Relaxed surfaces of AgAlO2 (Pna21)

Miller indices refer to the conventional cell with roughly a = 5.4 Å, b = 7.0 Å, c = 5.4 Å. A slab's termination, or an adsorbate's site, needn't be the most stable one. Unless it was free, the lattice is the bulk crystal's, which may come from another functional.

A (110) slab (24 Ag, 24 Al and 48 O atoms), relaxed in r2SCAN with the first 34 atoms held:
96
Lattice="8.8149 0 0 0 10.8325 0 0 0 27.2009" pbc="T T F"
Ag 8.796 5.41 11.467
Ag 8.796 10.826 11.467
O 8.809 3.051 11.927
O 8.809 8.467 11.927
Al 7.082 2.702 11.994
Al 7.082 8.118 11.994
O 6.88 0.997 12.374
O 6.88 6.413 12.374
Al 3.098 5.41 12.541
Al 3.098 10.826 12.541
O 2.68 3.705 12.641
O 2.68 9.121 12.641
O 1.719 0.997 12.957
O 1.719 6.413 12.957
Al 1.301 2.702 13.057
Al 1.301 8.118 13.057
O 6.334 3.705 13.224
O 6.334 9.121 13.224
Al 6.133 5.41 13.604
Al 6.133 10.826 13.604
O 4.405 0.343 13.671
O 4.405 5.759 13.671
Ag 4.418 2.701 14.131
Ag 4.418 8.118 14.131
Ag 0.362 5.41 14.584
Ag 0.362 10.826 14.584
O 0.804 3.051 14.712
O 0.804 8.467 14.712
O 6.899 0.343 15.153
O 6.899 5.759 15.153
Ag 7.341 2.701 15.28
Ag 7.341 8.118 15.28
Ag 3.285 5.41 15.734
Ag 3.285 10.826 15.734
Ag 5.439 5.407 7.592
O 5.529 3.174 7.667
O 5.519 8.552 7.664
O 3.5 6.52 8.05
O 3.542 1.05 8.078
Al 3.97 2.656 8.101
Al 3.959 8.158 8.099
O 8.253 3.705 8.377
O 7.291 6.494 8.402
O 8.286 9.146 8.365
O 7.166 1.025 8.619
Al 6.855 2.725 8.733
Al 8.489 5.341 8.693
Al 6.87 8.188 8.671
Al 8.459 10.786 8.691
O 2.937 3.82 8.789
O 2.886 9.213 8.867
Al 2.816 0.077 9.29
Al 2.823 5.492 9.294
O 1.103 0.503 9.38
O 1.119 5.893 9.394
Ag 1.176 2.822 9.944
Ag 1.116 8.243 9.946
O 6.326 3.044 10.413
O 6.363 8.388 10.385
Ag 5.873 10.79 10.356
Ag 5.907 5.388 10.47
O 3.58 0.342 10.862
O 3.589 5.764 10.855
Ag 4.089 2.668 11.148
Ag 4.117 8.134 11.139
O 3.254 3.031 16.202
O 3.246 8.503 16.244
Al 1.521 2.695 16.303
Al 1.523 8.121 16.3
O 1.301 6.409 16.622
O 1.202 0.995 16.656
Al 6.329 0.005 16.768
O 5.953 3.688 16.848
Al 6.349 5.406 16.824
O 5.95 9.12 16.793
O 4.949 0.98 17.094
O 4.955 6.407 17.08
Al 4.592 2.674 17.33
Al 4.615 8.088 17.291
O 0.68 9.144 17.444
O 0.722 3.726 17.461
Al 0.545 5.42 17.898
O 7.64 5.762 17.941
Al 0.485 10.819 17.929
O 7.535 0.291 18.053
Ag 7.701 2.611 18.156
Ag 7.752 7.95 18.194
O 4.282 2.943 19.039
O 4.421 8.466 19.036
Ag 2.704 1.67 19.421
Ag 2.876 4.396 19.356
Ag 2.835 7.107 19.448
Ag 2.865 9.819 19.363
Ag 6.012 9.989 19.398
O 1.218 0.244 19.504
O 1.305 5.74 19.457

A (100) slab (8 Ag, 8 Al and 16 O atoms), relaxed in r2SCAN:
32
Lattice="5.4162 0 0 0 6.9701 0 0 0 23.8111" pbc="T T F"
O 5.044 5.86 7.202
Ag 5.217 0.929 7.608
O 4.484 3.018 7.625
Ag 2.831 6.125 7.553
O 1.739 4.06 7.887
Al 2.835 2.778 7.981
Al 0.026 4.448 8.086
O 2.312 1.281 8.602
O 5.079 4.618 9.836
Al 2.702 0.789 10.262
O 4.408 0.429 10.414
Ag 2.737 4.342 10.465
Ag 5.376 2.484 10.677
O 1.716 6.385 10.705
Al 5.413 6.033 10.837
O 2.335 2.19 11.277
O 5.043 5.675 12.535
Al 2.705 2.548 12.975
O 4.424 2.9 13.106
Ag 2.668 5.969 13.134
Ag 0.029 0.857 13.346
O 1.699 3.914 13.397
Al 5.41 4.274 13.549
O 2.371 1.133 13.975
O 5.02 4.767 15.209
Al 2.735 0.963 15.725
Al 0.127 6.263 15.83
O 4.447 0.575 15.925
Ag 2.508 4.414 16.203
O 1.776 6.503 16.186
Ag 0.123 2.64 16.258
O 2.336 2.375 16.61

A (110) slab (12 Ag, 12 Al and 24 O atoms), relaxed in r2SCAN with the first 18 atoms held:
48
Lattice="5.4162 0 0 0 8.8149 0 0 0 26.741" pbc="T T F"
Ag 0.007 8.796 11.007
Al 2.714 7.082 11.534
O 2.365 8.809 11.467
O 4.419 6.88 11.914
Al 0.006 3.098 12.081
O 1.711 2.68 12.181
O 4.419 1.719 12.497
Al 2.714 1.301 12.597
O 1.711 6.334 12.764
Al 0.006 6.133 13.144
O 5.073 4.405 13.211
Ag 2.715 4.418 13.671
Ag 0.007 0.362 14.125
O 2.365 0.804 14.252
O 5.073 6.899 14.693
Ag 2.715 7.341 14.82
Ag 0.007 3.285 15.274
O 2.365 3.297 15.734
O 2.195 5.525 7.259
O 4.301 3.482 7.63
Al 2.7 3.973 7.607
O 1.729 8.272 7.956
O 4.38 7.193 8.194
Al 0.078 8.45 8.218
Al 2.668 6.83 8.265
O 1.611 2.934 8.42
Al 5.33 2.817 8.823
O 4.978 1.086 8.96
Ag 2.633 1.152 9.43
Ag 0.007 5.814 9.769
O 2.363 6.331 9.977
O 5.057 3.569 10.415
Ag 2.696 4.088 10.592
Al 2.706 1.552 15.82
O 4.4 1.262 16.217
Al 0.002 6.359 16.309
O 1.725 5.985 16.399
O 4.449 4.98 16.713
Al 2.752 4.623 16.845
O 1.681 0.756 17.008
Al 0.002 0.547 17.478
O 5.131 7.585 17.586
Ag 2.855 7.788 17.686
O 2.374 4.411 18.587
Ag 0.955 2.92 18.919
Ag 0.778 5.957 18.926
Ag 3.668 2.758 19.026
O 5.111 1.265 19.051

A (011) slab (12 Ag, 12 Al and 24 O atoms), relaxed in r2SCAN with the first 16 atoms held:
48
Lattice="5.3963 0 0 0 8.8271 0 0 0 26.154" pbc="T T F"
Ag 0.287 0.166 11.477
Ag 2.411 4.579 11.477
O 5.227 2.416 11.954
O 2.867 6.83 11.954
Ag 2.985 1.435 12.463
Ag 5.109 5.848 12.463
O 2.04 3.346 13.506
O 0.658 7.76 13.506
Al 0.346 2.862 13.571
Al 2.352 7.276 13.571
O 4.738 4.187 14.159
O 3.356 8.6 14.159
Al 3.044 4.243 14.644
Al 5.05 8.656 14.644
O 0.169 1.507 14.677
O 2.529 5.92 14.677
O 2.84 1.311 7.632
Ag 0.602 3.745 7.556
O 5.254 5.724 7.632
Ag 2.097 8.158 7.556
Ag 4.887 0.472 8.161
Ag 3.208 4.885 8.161
O 0.676 2.263 9.239
O 2.022 6.677 9.239
Al 2.38 1.771 9.261
Al 0.318 6.185 9.261
O 3.371 3.117 9.84
O 4.723 7.531 9.84
O 2.53 0.435 10.42
Al 5.049 3.168 10.381
O 0.168 4.849 10.42
Al 3.045 7.581 10.381
Ag 2.424 1.306 15.682
Ag 0.275 5.719 15.682
O 2.811 3.512 16.227
O 5.283 7.925 16.227
Ag 5.147 2.529 16.746
Ag 2.948 6.942 16.746
O 0.618 4.409 17.793
O 2.08 8.822 17.793
Al 2.323 3.955 17.891
Al 0.375 8.368 17.891
O 4.787 0.889 18.378
O 3.307 5.302 18.378
Al 3.124 1.13 18.534
Al 4.971 5.543 18.534
O 2.518 2.622 18.955
O 0.18 7.036 18.955

A (210) slab (20 Ag, 20 Al and 40 O atoms), relaxed in r2SCAN with the first 26 atoms held:
80
Lattice="5.4162 0 0 0 14.9482 0 0 0 26.3889" pbc="T T F"
Ag 2.715 1.943 11.06
O 2.365 4.288 11.166
O 5.073 8.037 11.196
O 1.711 10.013 11.318
Ag 2.715 7.918 11.64
Al 0.006 9.712 11.625
O 1.711 0.177 12.232
Al 2.714 13.686 12.237
Al 0.006 0.607 12.256
O 4.419 14.115 12.261
Al 2.714 4.581 12.869
Ag 0.007 6.374 12.853
O 4.419 4.279 13.175
O 2.365 6.255 13.298
O 5.073 10.004 13.328
Ag 0.007 12.349 13.433
Ag 2.715 10.391 13.576
O 5.073 1.537 13.712
O 2.365 12.737 13.682
O 1.711 3.513 13.834
Al 0.006 3.212 14.141
Ag 2.715 1.418 14.156
O 1.711 8.626 14.749
Al 2.714 7.186 14.754
O 4.419 7.615 14.777
Al 0.006 9.055 14.772
O 1.808 13.182 6.866
O 4.538 12.063 6.954
Al 2.924 12.042 7.431
Al 0.22 13.252 7.441
O 4.443 2.21 8.003
Ag 0.059 4.318 8.247
Al 2.819 2.61 8.262
O 2.346 4.235 8.302
O 4.91 8.062 8.266
Ag 0.572 9.804 8.322
O 1.694 1.37 8.545
Ag 2.795 8.238 8.539
O 5.064 14.424 8.534
O 2.338 11.005 8.643
Al 0.009 1.148 8.994
Ag 2.749 14.409 9.273
Al 2.664 5.262 9.719
O 4.363 5.676 9.722
O 1.615 6.643 9.664
Al 5.346 7.147 9.695
Al 2.741 11.063 10.393
Ag 0.024 12.82 10.514
O 4.442 10.765 10.597
O 5.094 1.447 10.699
O 2.385 12.76 10.766
Ag 5.401 3.851 11.059
Al 2.712 13.014 15.4
O 4.423 12.7 15.639
Ag 0.03 14.786 15.627
O 5.124 3.584 15.834
O 2.368 14.7 15.828
Ag 0.06 5.908 15.882
Ag 2.739 3.935 16.045
O 2.414 6.239 16.225
O 4.942 9.973 16.171
O 1.687 11.885 16.244
Al 5.398 11.594 16.62
O 4.388 1.204 17.175
O 1.715 2.162 17.248
Ag 2.557 10.077 17.164
Al 2.724 0.715 17.296
Al 0.011 2.567 17.275
Al 2.749 6.714 17.936
Ag 0.139 8.595 17.954
O 4.464 6.429 18.268
O 2.331 8.331 18.301
O 5.14 11.775 18.357
O 5.103 3.592 18.684
Al 0.154 5.229 18.702
Ag 3.738 13.226 18.719
Ag 1.021 13.354 18.716
O 2.442 14.824 18.812
Ag 2.827 3.494 18.857
O 1.8 5.561 18.903

A (210) slab (40 Ag, 40 Al and 80 O atoms), relaxed in r2SCAN with the first 52 atoms held:
160
Lattice="5.4162 0 0 0 29.8963 0 0 0 27.0097" pbc="T T F"
O 1.711 10.013 11.318
O 1.711 24.961 11.318
Ag 2.715 7.918 11.64
Al 0.006 9.712 11.625
Ag 2.715 22.866 11.64
Al 0.006 24.66 11.625
O 1.711 0.177 12.232
Al 2.714 13.686 12.237
O 1.711 15.126 12.232
Al 2.714 28.634 12.237
Al 0.006 0.607 12.256
O 4.419 14.115 12.261
Al 0.006 15.555 12.256
O 4.419 29.063 12.261
Al 2.714 4.581 12.869
Ag 0.007 6.374 12.853
Al 2.714 19.529 12.869
Ag 0.007 21.322 12.853
O 4.419 4.279 13.175
O 4.419 19.228 13.175
O 2.365 6.255 13.298
O 5.073 10.004 13.328
O 2.365 21.203 13.298
O 5.073 24.952 13.328
Ag 0.007 12.349 13.433
Ag 0.007 27.297 13.433
Ag 2.715 10.391 13.576
Ag 2.715 25.339 13.576
O 5.073 1.537 13.712
O 2.365 12.737 13.682
O 5.073 16.485 13.712
O 2.365 27.685 13.682
O 1.711 3.513 13.834
O 1.711 18.461 13.834
Al 0.006 3.212 14.141
Al 0.006 18.16 14.141
Ag 2.715 1.418 14.156
Ag 2.715 16.366 14.156
O 1.711 8.626 14.749
O 1.711 23.574 14.749
Al 2.714 7.186 14.754
O 4.419 7.615 14.777
Al 0.006 9.055 14.772
Al 2.714 22.134 14.754
O 4.419 22.563 14.777
Al 0.006 24.003 14.772
Al 2.714 13.029 15.385
Ag 0.007 14.822 15.369
Al 2.714 27.977 15.385
Ag 0.007 29.771 15.369
O 4.419 12.728 15.691
O 4.419 27.676 15.691
O 1.851 28.179 6.908
O 4.572 27.065 6.995
Al 2.953 27.012 7.445
Al 0.258 28.253 7.468
O 4.514 2.283 8.054
O 4.483 17.166 8.1
Ag 0.126 4.466 8.159
O 5.159 7.912 8.198
Ag 0.099 19.188 8.212
Al 2.886 2.67 8.293
O 2.397 4.285 8.315
Ag 3.744 9.408 8.259
Ag 1.041 9.534 8.274
Al 2.837 17.492 8.308
O 2.378 19.139 8.311
O 4.953 22.996 8.276
Ag 0.639 24.71 8.315
Ag 2.838 23.109 8.535
O 1.778 1.427 8.639
O 2.448 10.994 8.633
O 2.355 25.961 8.639
O 5.129 29.437 8.563
O 5.009 14.392 8.68
O 1.724 16.309 8.746
Al 0.078 1.212 9.03
Ag 2.827 14.068 9.033
Al 0.013 15.998 9.068
Ag 2.823 29.383 9.293
Al 0.017 7.128 9.734
Al 2.688 20.163 9.717
O 4.383 20.606 9.731
O 1.646 21.568 9.687
Al 5.372 22.062 9.703
Al 2.721 5.293 9.752
O 4.431 5.653 9.775
Ag 5.277 12.634 9.819
O 1.675 6.627 9.892
Al 2.7 11.137 10.376
Al 2.74 26.012 10.391
Ag 0.029 27.759 10.5
O 4.44 25.728 10.617
O 5.121 1.482 10.73
O 4.396 10.83 10.767
O 5.102 16.493 10.777
O 2.382 27.717 10.762
O 2.236 12.75 10.852
Ag 0.04 3.906 11.003
Ag 5.413 18.785 11.014
Ag 2.763 16.822 11.12
Ag 2.774 1.952 11.222
O 2.424 4.213 11.16
O 5.046 8.031 11.215
O 2.373 19.204 11.168
O 5.079 22.98 11.194
O 5.132 3.579 15.85
Ag 0.066 5.841 15.788
O 2.37 14.708 15.815
O 5.082 18.484 15.842
O 2.338 29.658 15.794
Ag 0.055 20.866 15.89
Ag 2.748 3.887 16.007
Ag 2.705 18.903 15.995
O 5.09 9.972 16.247
O 2.394 21.195 16.232
O 4.944 24.939 16.158
O 1.688 26.859 16.243
O 2.413 6.31 16.279
O 1.731 11.961 16.393
Ag 2.737 9.93 16.509
Al 0.031 11.677 16.618
Al 5.408 26.552 16.634
O 4.383 1.166 17.118
O 1.723 2.139 17.234
Ag 2.569 25.055 17.191
Al 2.725 0.664 17.275
Al 0.013 2.499 17.258
Al 2.664 15.627 17.306
O 4.354 16.121 17.323
O 1.675 17.083 17.278
Al 5.396 17.526 17.293
Ag 0.115 8.306 17.717
Al 2.721 21.691 17.942
Al 2.786 6.58 17.98
Ag 0.119 23.62 17.977
O 4.432 21.38 18.264
O 2.3 23.296 18.33
O 4.486 6.365 18.371
O 2.421 8.252 18.447
O 5.063 11.727 18.371
O 5.156 26.694 18.376
Ag 0.13 14.58 18.475
O 5.105 3.507 18.695
Al 0.178 5.123 18.717
Ag 3.347 12.978 18.695
O 2.245 14.693 18.734
O 5.086 18.55 18.699
Al 0.129 20.197 18.702
Ag 3.749 28.155 18.735
Ag 2.807 18.501 18.798
Ag 1.036 28.28 18.75
O 2.451 29.777 18.812
Ag 2.834 3.326 18.851
O 1.775 20.523 18.91
O 1.806 5.51 18.956
Al 2.966 9.436 19.541
Al 0.245 10.676 19.564
O 1.864 10.624 20.015
O 4.559 9.51 20.101
